Relaxed crystal structures

Ce2Fe9Al8 (R-3m), relaxed in PBE:
{"group": "R-3m", "cell": {"a": 8.723, "c": 12.821}, "sites": [["Ce", "6c", 0, 0, 0.3409], ["Al", "6c", 0, 0, 0.1003], ["Fe", "9d", 0.5, 0, 0.5], ["Fe", "18f", 0.2846, 0, 0], ["Al", "18h", 0.5047, 0.4953, 0.1499]]}

Li2Ce2Cu8Al7 (C2/m), relaxed in PBE:
{"group": "C2/m", "cell": {"a": 9.806, "b": 9.094, "c": 6.717, "beta": 97.51}, "sites": [["Ce", "4i", 0.3438, 0, 0.6551], ["Li", "4i", 0.091, 0, 0.9033], ["Al", "2c", 0, 0, 0.5], ["Cu", "4e", 0.25, 0.25, 0], ["Cu", "4g", 0, 0.3025, 0], ["Cu", "8j", 0.1458, 0.1507, 0.2974], ["Al", "8j", 0.0984, 0.253, 0.6616], ["Al", "4i", 0.6659, 0, 0.8582]]}
